Relaxed structures: amorphous SiO2/HfO2 with an oxide layer of 50% C and 50% Cs

Each slab has the added oxide between SiO2 below and HfO2 above. Learned potentials melted, quenched and relaxed it. DFT then relaxed only its middle, for up to 12 steps.

A slab (C4Cs4Hf24O106Si24), relaxed in r2SCAN:
162
Lattice="10.5 0 0 0 10.5 0 0 0 30" pbc="T T F"
O 4.819 0.511 5.098
O 5.513 8.206 5.249
O 2.461 5.691 5.261
O 10.147 10.12 5.338
O 2.208 0.648 5.426
O 5.112 5.533 5.438
O 7.657 6.452 5.403
O 1.726 8.403 5.364
O 7.354 10.024 5.365
O 3.628 3.132 5.452
O 10.402 6.494 5.631
Si 5.764 9.775 5.693
Si 3.611 1.467 5.774
Si 6.106 6.777 5.841
Si 1.202 9.896 5.844
Si 3.704 4.766 5.864
Si 1.471 6.856 5.899
Si 8.765 9.824 6.182
Si 8.962 6.721 6.373
O 8.879 8.307 6.778
O 5.441 9.821 7.3
O 8.666 0.412 7.372
O 3.866 1.414 7.375
O 6.324 6.992 7.447
O 1.096 9.805 7.448
O 8.414 3.063 7.519
O 3.632 4.993 7.485
O 1.766 6.825 7.508
O 8.94 5.704 7.653
Si 5.03 0.634 8.191
O 6.371 1.542 8.242
Si 7.987 1.631 8.169
Si 3.048 6.274 8.329
Si 8.961 4.293 8.45
O 4.09 7.516 8.528
O 0.04 3.918 8.81
Si 5.683 7.538 8.81
Si 0.901 10.174 9.003
O 1.012 1.311 9.157
O 4.348 0.351 9.621
O 8.603 1.551 9.647
Si 1.016 2.86 9.643
O 6.254 8.867 9.6
O 9.923 9.863 9.594
O 2.595 3.208 9.742
O 7.961 4.323 9.744
O 2.684 5.866 9.826
O 6.117 6.377 9.837
O 1.832 9.176 9.867
O 5.235 3.768 10.405
Si 9.143 0.371 10.6
Si 3.744 3.349 10.922
Si 6.859 3.8 10.948
Cs 9.667 6.9 10.865
O 0.409 3.057 11.177
Si 6.627 9.25 11.167
Si 4.175 0.368 11.253
O 8.058 9.933 11.288
Si 3.086 6.081 11.391
Si 6.063 6.458 11.443
Si 1.808 8.91 11.529
O 3.839 1.903 11.681
O 7.262 2.535 11.731
O 9.994 1.099 11.795
O 4.528 6.648 11.844
O 2.111 7.28 11.843
O 5.569 10.259 11.813
O 3.118 4.525 11.909
O 3.071 9.889 11.902
O 6.842 5.162 11.961
O 6.785 7.828 11.962
C 10.38 2.314 12.144
O 0.438 9.177 12.206
O 10.312 2.7 13.283
O 10.185 5.754 13.745
C 0.664 5.327 14.216
Cs 7.373 2.293 14.608
O 1.656 4.915 14.64
Cs 10.488 10.191 14.867
Cs 7.215 6.936 15.076
O 4.43 3.547 15.29
C 3.56 2.785 15.418
O 2.686 2.032 15.506
O 7.603 9.888 15.52
O 10.469 7.556 16.369
O 5.613 0.872 16.62
O 5.516 8.576 16.608
Si 6.431 9.947 16.57
O 9.976 5.361 16.689
C 9.861 6.613 16.938
O 9.1 6.966 17.957
O 6.833 9.893 18.24
O 9.396 2.844 18.325
O 1.38 2.913 18.349
O 4.127 3.055 18.311
O 4.061 6.379 18.313
O 6.619 3.096 18.405
O 6.574 6.377 18.396
O 1.43 10.015 18.382
O 9.453 10.053 18.368
O 1.14 6.445 18.544
O 4.288 9.988 18.543
Hf 5.291 1.335 18.588
Hf 0.154 4.529 18.602
Hf 5.246 8.127 18.587
Hf 0.146 8.373 18.701
Hf 0.075 1.213 18.831
Hf 5.282 4.729 18.822
O 9.091 4.843 19.842
Hf 2.748 2.974 19.893
Hf 7.975 2.98 19.855
Hf 2.676 6.455 19.881
Hf 7.907 6.531 19.891
Hf 2.812 9.982 19.905
Hf 8.005 9.979 19.887
O 3.846 1.294 20.135
O 3.801 8.147 20.103
O 9.142 8.2 20.1
O 6.604 1.198 20.244
O 9.124 1.228 20.239
O 3.854 4.726 20.241
O 1.307 4.629 20.325
O 6.576 8.245 20.291
O 1.327 8.283 20.349
O 1.338 1.242 20.38
O 6.601 4.743 20.4
O 2.478 2.973 22.008
O 7.731 2.974 22.026
O 2.474 6.472 22.008
O 7.726 6.477 22.026
O 2.48 9.987 22.009
O 7.735 9.983 22.027
O 5.205 2.976 22.218
O 10.449 2.974 22.213
O 5.2 6.478 22.212
O 10.446 6.473 22.209
O 5.206 9.979 22.218
O 10.452 9.976 22.214
Hf 1.066 1.226 22.495
Hf 6.32 1.227 22.512
Hf 1.062 4.724 22.492
Hf 6.316 4.726 22.508
Hf 1.061 8.225 22.491
Hf 6.316 8.227 22.509
Hf 3.725 2.975 23.599
Hf 8.983 2.971 23.609
Hf 3.724 6.475 23.597
Hf 8.98 6.472 23.608
Hf 3.728 9.979 23.597
Hf 8.985 9.974 23.609
O 2.435 1.23 23.97
O 4.875 1.226 24.031
O 7.689 1.226 23.988
O 10.132 1.223 24.029
O 2.431 4.727 23.965
O 4.871 4.729 24.026
O 7.685 4.725 23.982
O 10.128 4.723 24.027
O 2.432 8.228 23.96
O 4.871 8.226 24.028
O 7.686 8.226 23.983
O 10.128 8.22 24.024

A slab (C4Cs4Hf24O106Si24), relaxed in r2SCAN:
162
Lattice="10.5 0 0 0 10.5 0 0 0 30" pbc="T T F"
O 3.666 2.724 5.137
O 3.032 5.545 5.061
O 1.016 7.548 5.095
O 10.329 9.98 5.286
O 8.821 7.913 5.362
O 4.324 0.111 5.522
O 6.169 8.656 5.485
O 1.853 0.997 5.668
O 6.963 6.157 5.725
Si 2.386 6.914 5.742
O 3.54 8.05 5.723
O 9.912 2.078 5.782
Si 3.625 4.202 5.827
Si 10.304 8.427 5.764
Si 3.38 1.358 5.989
Si 7.364 7.682 6.029
Si 0.332 0.782 6.104
Si 4.714 9.126 6.066
O 7.902 3.769 6.214
O 5.187 4.408 6.194
O 10.488 4.592 6.506
Si 9.413 3.357 6.649
Si 6.7 4.818 6.571
O 2.556 3.998 7.05
O 1.871 6.428 7.226
O 10.494 8.426 7.394
Si 1.29 4.928 7.462
O 3.558 1.579 7.596
O 7.48 7.823 7.628
O 0.295 0.471 7.707
O 4.841 9.188 7.668
O 9.469 2.91 8.21
O 6.757 5.049 8.183
Si 10.331 9.633 8.483
O 4.723 3.605 8.81
Si 4.357 2.02 8.925
O 8.771 9.741 8.891
O 0.789 4.602 8.985
O 5.518 0.864 9.057
Si 7.817 8.445 9.053
Si 5.177 9.762 9.123
Si 5.8 4.67 9.402
Si 10.233 3.445 9.564
O 6.455 8.975 9.751
O 0.672 9.372 9.823
O 8.589 7.311 9.924
O 3.898 9.415 10.044
O 5.41 6.104 10.116
O 3.566 1.879 10.324
O 0.663 2.286 10.274
O 6.438 3.777 10.562
O 9.231 3.902 10.725
Si 0.591 9.338 11.437
Si 8.774 7.158 11.538
O 7.802 0.807 11.566
Si 5.692 6.674 11.644
Si 3.664 9.145 11.633
Si 3.764 1.669 11.915
Si 0.77 1.917 11.854
O 9.852 8.371 11.936
O 2.077 8.791 11.887
O 7.185 7.249 12.014
O 4.589 7.827 11.97
O 0.378 0.332 12.05
Si 6.115 3.785 12.139
O 9.372 5.811 12.143
O 4.066 0.101 12.291
C 7.522 0.221 12.537
O 2.292 2.11 12.47
O 4.974 2.641 12.476
Si 9.152 4.12 12.457
O 5.492 5.282 12.535
O 10.328 2.915 12.717
O 7.574 3.579 12.752
Cs 2.34 5.686 12.959
O 7.246 10.128 13.508
O 9.35 4.421 14.179
O 3.725 8.396 14.378
C 10.045 4.418 15.255
O 0.498 5.297 15.328
C 3.163 8.142 15.433
O 5.061 0.648 15.616
O 2.692 6.905 15.644
Cs 10.019 0.676 15.891
Cs 7.155 6.187 15.955
C 5.642 10.237 16.008
O 9.731 3.658 16.184
O 6.285 9.318 16.342
O 2.975 8.989 16.387
O 10.271 8.003 16.837
Cs 3.084 3.357 16.918
Hf 1.088 6.638 16.878
O 0.792 2.175 18.142
O 0.738 5.115 18.149
O 5.295 5.045 18.222
O 5.157 2.287 18.262
O 8.216 2.333 18.324
O 8.229 4.889 18.419
O 8.005 7.652 18.382
O 1.108 9.978 18.408
O 8.171 10.127 18.418
O 4.769 10.194 18.391
Hf 3.032 9.111 18.546
O 1.915 7.341 18.612
Hf 9.891 3.487 18.653
O 4.55 7.718 18.748
Hf 9.772 8.879 18.687
Hf 6.572 3.521 18.829
Hf 6.377 8.832 18.921
Hf 1.171 1.04 19.836
Hf 4.726 1.153 19.864
O 2.926 1.979 19.924
Hf 4.851 6.042 19.862
Hf 8.203 6.24 19.914
Hf 8.232 1.01 19.975
Hf 1.141 6.009 19.988
O 10.015 7.339 19.958
O 9.932 2.168 20.252
O 2.99 5.244 20.329
O 6.476 7.353 20.294
O 6.537 2.167 20.363
O 6.516 4.836 20.45
O 10.001 4.798 20.387
O 2.946 9.92 20.368
O 6.492 10.113 20.417
O 9.905 10.099 20.385
O 1.222 0.768 22.071
O 4.729 0.77 22.066
O 8.232 0.764 22.075
O 1.219 6.016 22.071
O 4.728 6.015 22.067
O 8.224 6.014 22.071
O 1.223 3.491 22.259
O 4.726 3.494 22.26
O 8.223 3.487 22.26
O 1.227 8.743 22.262
O 4.731 8.745 22.251
O 8.233 8.74 22.262
Hf 2.98 9.863 22.549
Hf 6.483 9.863 22.549
Hf 2.973 4.611 22.553
Hf 6.477 4.611 22.554
Hf 9.972 4.61 22.553
Hf 9.98 9.863 22.56
Hf 4.727 2.028 23.649
Hf 4.727 7.28 23.644
Hf 1.225 2.026 23.652
Hf 8.225 2.026 23.655
Hf 1.224 7.277 23.651
Hf 8.226 7.275 23.653
O 2.981 0.738 24.016
O 6.477 0.739 24.018
O 9.98 0.738 24.032
O 2.974 5.991 24.017
O 6.477 5.989 24.023
O 9.974 5.986 24.023
O 2.974 3.179 24.08
O 6.475 3.18 24.084
O 9.973 3.178 24.08
O 2.98 8.43 24.074
O 6.475 8.43 24.074
O 9.977 8.428 24.087

A slab (C4Cs4Hf24O106Si24), relaxed in r2SCAN:
162
Lattice="10.5 0 0 0 10.5 0 0 0 30" pbc="T T F"
O 9.397 2.346 5.035
O 8.346 4.826 5.042
O 0.727 4.237 5.069
Si 9.644 3.925 5.437
O 1.41 1.772 5.505
O 10.32 10.194 5.526
O 6.551 6.678 5.649
O 3.377 3.662 5.712
Si 10.37 1.303 5.821
Si 1.814 3.294 5.915
O 2.364 9.515 6.03
Si 7.235 5.285 6.159
O 6.019 4.172 6.303
O 4.699 8.564 6.254
Si 0.819 9.331 6.481
O 4.219 6.012 6.573
Si 5.361 7.169 6.641
Si 4.443 4.417 6.696
O 0.429 7.787 6.809
O 9.6 4.135 7.024
Si 3.451 9.07 7.158
O 9.992 1.498 7.403
O 1.483 3.366 7.513
O 7.773 5.666 7.668
O 2.749 7.837 7.996
O 0.869 9.965 7.981
Si 0.24 4.218 8.142
O 4.112 3.984 8.221
Si 1.226 7.245 8.158
O 5.928 7.349 8.168
O 4.053 10.207 8.161
O 0.948 5.666 8.254
Si 10.428 0.563 8.656
Si 6.941 6.36 8.905
O 9.035 0.029 9.242
O 6.387 0.781 9.186
Si 5.009 10.432 9.425
O 10.045 3.807 9.612
Si 4.516 4.676 9.642
O 6.038 5.244 9.619
O 0.882 1.264 9.729
O 1.168 7.501 9.804
O 3.369 5.779 9.946
O 5.536 9 9.901
O 7.619 7.345 10.037
Si 7.768 0.642 10.052
O 8.121 2.138 10.547
O 4.108 0.595 10.577
Si 2.409 6.889 10.686
O 4.647 3.593 10.825
Si 6.766 8.524 10.808
Si 9.29 3.2 10.985
O 3.412 8.082 11.13
Si 1.214 1.736 11.232
O 7.564 9.919 11.159
O 2.211 3.002 11.272
O 10.321 2.259 11.84
Si 3.633 3.257 12.022
O 8.681 4.276 12.039
O 1.936 0.532 12.065
Si 3.58 0.481 12.102
O 1.879 6.197 12.054
O 6.015 7.957 12.134
Si 4.404 8.179 12.42
O 4.047 1.882 12.793
O 4.184 9.722 12.881
O 3.558 4.429 13.101
Si 2.833 5.869 13.348
O 4.008 6.998 13.423
Si 8.967 4.837 13.578
O 9.348 6.389 13.685
O 10.13 4.107 14.386
Cs 7.96 8.77 14.417
O 7.575 4.643 14.628
O 2.038 5.796 14.698
O 6.85 1.734 14.764
C 5.83 2.157 15.125
Hf 0.169 5.992 15.392
Cs 1.548 2.319 15.499
O 4.824 2.612 15.48
O 5.043 10.135 15.471
O 3.195 8.822 15.583
C 7.681 4.976 15.914
O 0.386 7.859 15.996
C 3.973 9.816 15.95
O 8.619 5.75 16.334
O 5.997 7.598 16.388
O 6.868 4.548 16.776
Hf 1.675 8.916 17.04
O 0.507 10.497 17.039
O 3.389 10.489 16.958
O 0.68 5.096 17.06
Cs 3.873 5.049 17.211
Cs 7.667 0.134 17.505
C 5.752 7.769 17.57
O 5.23 8.79 18.173
O 2.018 7.331 18.407
O 9.511 2.022 18.544
O 6.04 6.814 18.496
O 5.467 1.459 18.652
O 2.364 1.836 18.746
O 9.201 7.14 18.662
Hf 7.78 5.614 18.807
Hf 0.504 5.923 18.837
Hf 0.518 0.768 18.907
Hf 3.87 0.377 19.026
O 2.044 9.733 19.094
O 9.466 4.739 19.523
O 7.175 3.901 19.592
O 1.627 4.697 19.802
O 10.023 9.843 19.815
O 4.261 3.933 19.985
O 7.306 9.2 20.139
Hf 5.745 2.642 20.226
Hf 9.067 2.869 20.237
Hf 2.511 3.094 20.346
Hf 2.442 8.094 20.312
Hf 5.72 8.067 20.289
Hf 9.059 8.282 20.336
O 4.155 9.386 20.403
O 0.489 1.928 20.734
O 7.447 6.639 20.675
O 3.977 6.877 20.749
O 0.546 7.169 20.71
O 3.968 1.49 20.809
O 7.538 1.669 20.815
O 2.252 2.801 22.409
O 5.752 2.803 22.41
O 9.246 2.805 22.412
O 2.252 8.053 22.422
O 5.753 8.055 22.423
O 9.245 8.056 22.424
O 2.254 0.274 22.607
O 5.755 0.275 22.61
O 9.253 0.277 22.61
O 2.254 5.527 22.613
O 5.756 5.528 22.615
O 9.255 5.529 22.617
Hf 0.504 1.39 22.893
Hf 4.005 1.389 22.893
Hf 7.503 1.393 22.895
Hf 0.504 6.642 22.907
Hf 4.006 6.641 22.906
Hf 7.504 6.645 22.91
Hf 2.254 4.052 23.996
Hf 5.755 4.052 23.998
Hf 9.254 4.053 23.999
Hf 2.254 9.308 24.002
Hf 5.754 9.307 24.004
Hf 9.253 9.309 24.005
O 0.503 2.76 24.363
O 4.004 2.759 24.365
O 7.502 2.76 24.37
O 0.507 5.2 24.43
O 4.004 5.199 24.428
O 7.506 5.201 24.431
O 0.501 8.013 24.377
O 4.003 8.012 24.378
O 7.501 8.013 24.385
O 0.505 10.455 24.424
O 4.003 10.455 24.425
O 7.504 10.456 24.427

A slab (C4Cs4Hf24O106Si24), relaxed in r2SCAN:
162
Lattice="10.5 0 0 0 10.5 0 0 0 30" pbc="T T F"
O 9.19 0.723 5.042
O 6.332 1.3 5.021
O 3.861 0.31 5.185
O 1.359 10.039 5.268
O 3.289 8.157 5.448
O 3.444 5.372 5.601
Si 7.74 1.018 5.796
Si 2.856 9.693 5.831
Si 10.483 0.13 5.913
Si 4.929 1.329 5.875
O 4.402 2.863 5.955
Si 3.821 6.833 6.228
O 5.456 6.79 6.245
O 7.414 4.981 6.514
O 1.947 3.514 6.6
Si 3.469 4.04 6.551
O 8.003 7.577 6.611
O 7.447 10.14 6.578
O 9.841 3.925 6.749
O 0.426 1.409 6.783
O 7.867 2.301 6.782
O 9.927 9.384 6.787
Si 6.879 6.454 6.939
Si 0.567 2.962 7.175
Si 8.284 3.799 7.21
Si 8.409 9.022 7.216
O 5.157 0.792 7.409
O 3.045 9.826 7.461
O 3.082 6.84 7.706
O 3.98 4.497 8.056
O 5.314 8.679 8.229
Si 4.472 10.071 8.234
O 6.716 6.516 8.558
O 0.556 2.949 8.793
O 8.104 3.951 8.802
O 8.279 9.181 8.808
Si 3.495 5.834 8.872
O 9.94 7.21 9.337
O 4.126 0.226 9.64
O 2.039 5.753 9.597
Si 5.848 7.58 9.555
O 4.606 6.433 9.875
Si 8.685 8.146 9.949
Si 0.728 6.524 10.104
Si 0.272 2.251 10.275
Si 8.029 3.498 10.364
O 9.142 2.307 10.492
O 7.306 7.562 10.534
O 0.979 0.789 10.657
O 6.576 2.887 10.842
O 5.207 8.609 10.821
O 0.016 5.315 10.879
Si 4.491 10.001 11.017
O 3.806 2.726 11.084
O 9.372 9.041 11.122
O 1.178 7.639 11.222
Si 5.316 2.237 11.581
O 0.772 3.045 11.608
O 8.226 4.672 11.556
O 5.438 0.623 11.749
O 3.059 9.738 11.728
Si 1.746 0.154 11.988
Si 9.545 5.481 12.127
Si 10.473 8.371 12.069
Si 3.284 2.704 12.667
O 9.646 7.036 12.693
O 0.73 9.625 12.798
O 2.401 1.353 12.901
Cs 3.998 6.895 12.983
O 7.923 0.148 13.168
O 4.882 2.716 13.156
Si 0.767 3.418 13.177
O 2.37 3.892 13.318
O 10.184 4.639 13.372
C 7.293 9.703 13.397
O 6.62 8.787 13.647
O 0.371 2.413 14.346
Cs 7.563 2.939 14.671
O 9.254 8.773 15.044
O 3.292 9.276 15.107
Cs 0.724 6.064 15.868
C 2.409 9.581 15.933
O 1.873 0.258 16.047
O 9.518 0.309 15.981
C 9.421 9.517 16.015
O 4.316 5.404 16.116
Hf 0.526 1.79 16.252
O 9.484 2.997 16.84
O 1.946 8.661 16.793
Cs 5.788 8.607 16.886
O 1.855 3.104 17.007
O 5.797 3.921 16.977
C 4.722 4.69 17.015
O 9.465 8.992 17.243
O 4.138 4.585 18.23
O 0.442 1.531 18.567
O 7.339 1.79 18.658
Hf 9.146 2.919 18.737
O 0.542 6.867 18.659
O 3.877 7.219 18.655
O 7.682 7.226 18.75
Hf 2.234 8.282 18.753
O 4.055 2.126 18.906
Hf 2.146 3.025 18.925
Hf 5.826 3.249 19.005
Hf 9.409 8.176 19.025
O 3.051 9.998 19.131
O 7.803 4.332 19.197
O 0.199 4.052 19.404
O 0.674 9.154 19.812
O 5.74 10.031 19.941
O 8.871 9.87 20.001
O 2.475 4.63 20.177
Hf 4.055 6.007 20.173
Hf 0.316 0.51 20.289
Hf 4.112 0.633 20.256
Hf 7.326 0.579 20.293
O 5.633 4.707 20.324
Hf 0.711 5.744 20.316
Hf 7.322 6.024 20.256
O 2.104 1.672 20.689
O 9.221 1.852 20.703
O 9.306 6.806 20.739
O 2.263 7.131 20.745
O 5.79 1.998 20.801
O 5.711 7.139 20.826
O 0.48 0.665 22.408
O 3.976 0.666 22.41
O 7.478 0.665 22.409
O 0.48 5.916 22.412
O 3.977 5.915 22.413
O 7.475 5.917 22.413
O 0.477 3.187 22.601
O 3.978 3.188 22.605
O 7.478 3.188 22.603
O 0.477 8.437 22.603
O 3.98 8.44 22.602
O 7.476 8.437 22.606
Hf 2.227 2.07 22.893
Hf 5.727 2.071 22.894
Hf 9.227 2.07 22.893
Hf 2.228 7.32 22.896
Hf 5.726 7.319 22.899
Hf 9.227 7.319 22.898
Hf 0.478 4.653 23.991
Hf 3.977 4.654 23.994
Hf 7.478 4.654 23.992
Hf 0.478 9.904 23.989
Hf 3.979 9.904 23.991
Hf 7.478 9.903 23.992
O 2.226 0.694 24.366
O 5.728 0.688 24.361
O 9.227 0.69 24.362
O 2.225 3.502 24.42
O 5.729 3.498 24.423
O 9.228 3.5 24.421
O 2.227 5.944 24.369
O 5.724 5.939 24.369
O 9.228 5.94 24.366
O 5.727 8.748 24.428
O 2.229 8.754 24.419
O 9.228 8.75 24.424

A slab (C4Cs4Hf24O106Si24), relaxed in r2SCAN:
162
Lattice="10.5 0 0 0 10.5 0 0 0 30" pbc="T T F"
O 3.067 4.83 5.03
O 4.667 7.1 5.098
O 5.625 4.54 5.15
O 2.52 8.545 5.225
O 5.421 1.825 5.411
O 1.335 2.779 5.44
Si 4.436 5.567 5.544
O 4.965 9.688 5.543
O 0.708 10.421 5.483
O 0.04 7.7 5.56
O 9.241 5.176 5.671
Si 4.02 8.399 5.835
O 3.071 0.876 5.931
O 7.597 3.036 5.909
Si 1.106 8.886 5.943
Si 1.522 1.25 6.045
Si 5.995 3.208 6.015
Si 2.011 4.146 6.072
Si 4.64 0.647 6.177
Si 10.241 6.297 6.338
O 1.077 5.396 6.526
Si 8.636 4.002 6.64
O 4.352 5.691 7.165
O 9.753 3.099 7.381
O 2.792 3.655 7.425
O 5.402 3.393 7.539
O 3.855 8.33 7.464
O 1.115 1.322 7.591
O 1.316 8.785 7.569
O 5.012 0.699 7.761
O 7.817 4.798 7.796
O 9.558 6.74 7.757
Si 4.153 4.334 8.024
Si 10.461 2.067 8.399
Si 2.661 8.774 8.487
Si 8.626 5.834 8.726
O 2.888 10.293 9.014
O 9.463 0.95 9.054
Si 4.428 0.306 9.205
O 7.59 6.838 9.496
O 4.108 4.23 9.637
O 0.558 2.911 9.676
O 9.593 5.227 9.839
O 2.996 7.853 9.816
O 5.133 9.493 9.921
O 4.501 1.616 10.076
Si 9.441 0.362 10.563
Si 4.97 3.105 10.577
Si 4.395 8.238 10.646
O 6.477 3.437 10.657
O 10.351 9.491 10.658
O 5.324 6.889 10.787
Si 6.962 6.896 10.988
O 7.988 0.024 11.154
Si 0.365 2.863 11.288
Si 9.477 5.572 11.408
O 9.975 1.54 11.582
O 10.352 6.931 11.742
O 7.912 5.812 11.836
O 7.105 8.235 11.847
O 1.753 2.752 12.042
O 10.149 4.203 12.003
Si 10.48 8.564 12.005
O 4.272 3.008 12.09
Cs 2.718 5.647 12.118
O 3.942 8.632 12.155
Si 7.773 9.57 12.487
O 3.046 0.566 12.681
O 1.411 8.88 12.672
Si 3.059 2.217 12.891
O 9.281 9.043 12.973
Si 2.866 9.509 13.004
Cs 7.26 2.681 13.138
O 7.023 10.27 13.659
O 3.059 2.676 14.386
O 3.157 9.269 14.616
O 2.717 7.072 14.705
C 3.021 8.095 15.326
O 9.696 2.859 15.761
Cs 6.182 9.072 15.848
Cs 2.809 4.543 16.233
C 9.299 2.09 16.502
O 3.283 8.213 16.531
O 8.9 1.31 17.26
O 4.717 0.994 17.547
O 8.175 6.389 17.483
O 2.429 1.008 17.566
O 5.934 6.03 17.669
C 3.572 0.646 17.935
C 7.151 5.862 17.974
O 7.4 5.195 19.12
O 3.591 0.015 19.15
O 7.109 2.628 19.289
O 0.029 2.693 19.253
O 0.153 5.464 19.345
O 0.158 7.942 19.288
O 7.122 0.126 19.384
O 0.046 0.213 19.382
O 3.502 5.398 19.375
O 3.527 7.897 19.357
O 3.601 2.528 19.46
O 7.048 7.734 19.475
Hf 1.691 1.537 19.605
Hf 5.46 1.499 19.636
Hf 5.168 6.768 19.619
Hf 8.981 6.786 19.602
Hf 8.831 1.448 19.683
Hf 1.828 6.747 19.744
Hf 3.584 4.019 20.843
Hf 0.065 4.096 20.822
Hf 0.1 9.345 20.838
Hf 7.117 4.039 20.853
Hf 3.566 9.317 20.869
Hf 7.079 9.25 20.851
O 8.835 2.931 21.12
O 1.776 2.991 21.07
O 5.402 2.963 21.118
O 5.268 8.216 21.13
O 8.889 8.225 21.07
O 1.9 0.264 21.235
O 5.425 5.489 21.195
O 8.811 5.509 21.25
O 1.833 8.204 21.18
O 5.26 0.248 21.251
O 8.841 0.236 21.32
O 1.82 5.501 21.337
O 3.588 4.349 22.967
O 0.091 4.351 22.965
O 7.088 4.35 22.965
O 0.09 9.601 22.964
O 3.588 9.6 22.965
O 7.09 9.6 22.962
O 0.091 1.628 23.158
O 3.59 1.627 23.159
O 7.089 1.627 23.158
O 0.091 6.878 23.159
O 3.59 6.876 23.162
O 7.091 6.877 23.158
Hf 1.839 0.514 23.449
Hf 5.339 0.514 23.448
Hf 8.84 0.515 23.447
Hf 5.34 5.763 23.45
Hf 8.84 5.764 23.449
Hf 1.839 5.763 23.451
Hf 0.091 3.099 24.548
Hf 3.59 3.099 24.549
Hf 7.09 3.099 24.549
Hf 3.591 8.35 24.549
Hf 7.091 8.35 24.546
Hf 0.09 8.351 24.549
O 1.837 4.394 24.925
O 5.339 4.395 24.924
O 8.84 4.393 24.921
O 1.838 9.645 24.922
O 5.341 9.645 24.921
O 8.838 9.644 24.919
O 1.841 1.952 24.973
O 5.34 1.954 24.973
O 8.839 1.952 24.972
O 1.84 7.203 24.974
O 5.341 7.205 24.972
O 8.84 7.203 24.973

A slab (C4Cs4Hf24O106Si24), relaxed in r2SCAN:
162
Lattice="10.5 0 0 0 10.5 0 0 0 31" pbc="T T F"
O 4.816 9.271 5.499
O 5.303 1.534 5.626
O 2.946 6.941 5.723
O 7.318 10.379 5.71
O 1.127 8.597 5.813
O 5.71 4.229 5.926
Si 5.718 0.02 6.073
O 1.994 0.681 6.143
O 5.503 6.865 6.207
Si 4.252 7.87 6.215
O 0.053 6.23 6.29
O 7.854 5.862 6.425
Si 1.434 7.113 6.408
O 9.991 10.393 6.417
Si 5.011 2.874 6.508
O 3.381 3.003 6.473
O 0.699 2.908 6.583
Si 1.025 9.971 6.642
Si 8.499 0.38 6.723
O 8.59 2.023 6.7
Si 6.28 5.552 6.714
Si 2.096 2.129 6.899
Si 9.253 5.872 7.258
Si 9.8 2.844 7.43
O 5.594 0.103 7.696
O 3.852 8.416 7.682
O 9.397 4.352 7.796
O 1.685 7.072 8.028
O 5.571 2.79 8.052
O 1.512 9.627 8.172
O 8.112 10.235 8.166
O 6.005 5.307 8.315
O 2.183 1.842 8.503
O 9.069 6.907 8.521
Si 2.499 8.381 8.564
O 10.091 1.973 8.767
Si 6.66 10.375 8.878
Si 5.738 3.947 9.191
O 6.468 8.76 9.354
Si 1.011 1.81 9.604
Si 9.497 7.381 10.013
O 2.89 8.326 10.039
O 6.14 0.607 10.234
O 4.536 4.59 10.198
O 10.274 8.779 10.175
O 6.882 3.465 10.264
O 1.042 0.484 10.507
O 9.497 3.847 10.465
O 1.439 3.005 10.61
O 10.401 6.302 10.814
Si 6.705 8.032 10.775
O 8.172 7.406 10.893
O 5.778 6.727 11.069
Si 8.136 3.435 11.278
Si 0.449 9.721 11.314
Si 4.555 5.741 11.39
Si 9.869 5.001 11.57
Si 3.079 8.421 11.606
Si 5.626 10.485 11.746
O 4.189 9.557 11.816
O 3.4 6.815 11.916
O 6.634 9.164 11.927
O 8.484 2.081 12.112
O 1.614 8.92 12.145
Si 1.412 3.242 12.196
O 8.371 4.768 12.294
O 9.825 10.311 12.334
O 2.979 3.507 12.543
O 0.586 4.591 12.559
O 4.756 4.833 12.795
O 5.664 1.033 12.876
Si 9.654 1.302 12.947
O 0.617 2.038 12.919
C 3.88 4.005 13.388
O 9.205 1.336 14.543
O 3.942 3.732 14.555
Cs 6.327 9.462 14.897
O 0.435 0.009 15.067
C 10.13 0.847 15.445
Cs 6.677 4.714 15.579
O 10.061 1.358 16.62
O 4.188 0.498 16.848
C 4.739 1.503 17.04
O 5.301 2.504 17.204
O 4.433 5.679 17.164
O 7.804 10.376 17.155
O 6.46 7.732 17.447
Cs 1.184 9.001 17.403
Cs 1.854 4.167 17.71
O 8.328 3.116 18.187
Hf 8.728 1.207 18.275
Hf 5.016 6.802 18.497
Hf 7.326 9.054 18.633
O 3.798 8.578 18.696
O 9.196 8.771 19.089
O 7.184 0.451 19.549
O 3.546 2.725 19.625
O 10.096 0.694 19.703
O 9.716 5.242 19.672
O 6.379 5.528 19.711
O 3.168 10.442 19.731
O 3.464 5.825 19.787
C 3.495 9.225 19.784
Hf 8.038 4.133 19.861
O 6.212 8.16 20.145
O 6.335 2.951 20.181
Hf 4.701 4.098 20.416
O 0.821 7.766 20.861
O 3.484 8.575 20.901
Hf 9.895 9.297 20.914
O 8.617 2.683 21.126
Hf 6.717 1.307 21.33
Hf 3.234 1.587 21.267
Hf 10.058 6.225 21.328
O 1.494 2.621 21.412
Hf 2.825 6.728 21.419
Hf 6.735 6.795 21.442
Hf 10.34 1.707 21.498
O 8.634 7.777 21.501
O 4.975 0.386 21.788
O 8.156 5.299 21.82
O 8.459 0.1 21.892
O 1.343 5.432 21.906
O 4.817 5.805 21.892
O 0.947 10.46 21.856
O 4.487 3.01 21.987
O 3.058 1.363 23.522
O 6.554 1.359 23.523
O 10.059 1.358 23.528
O 3.061 6.612 23.53
O 6.556 6.609 23.532
O 10.056 6.608 23.532
O 3.053 4.086 23.724
O 6.554 4.085 23.724
O 10.059 4.082 23.723
O 3.054 9.337 23.727
O 6.557 9.332 23.722
O 10.056 9.333 23.719
Hf 1.306 5.197 24.017
Hf 4.805 5.199 24.017
Hf 8.308 5.198 24.015
Hf 1.305 10.449 24.009
Hf 4.807 10.446 24.01
Hf 8.305 10.448 24.009
Hf 3.055 2.61 25.109
Hf 6.554 2.611 25.107
Hf 10.056 2.612 25.11
Hf 3.055 7.862 25.114
Hf 6.557 7.86 25.114
Hf 10.056 7.865 25.111
O 1.313 1.316 25.482
O 4.807 1.316 25.481
O 8.299 1.32 25.479
O 1.304 3.756 25.542
O 4.802 3.757 25.538
O 8.307 3.759 25.534
O 1.312 6.569 25.486
O 4.806 6.566 25.491
O 8.308 6.568 25.488
O 1.302 9.01 25.536
O 4.807 9.006 25.535
O 8.307 9.01 25.535
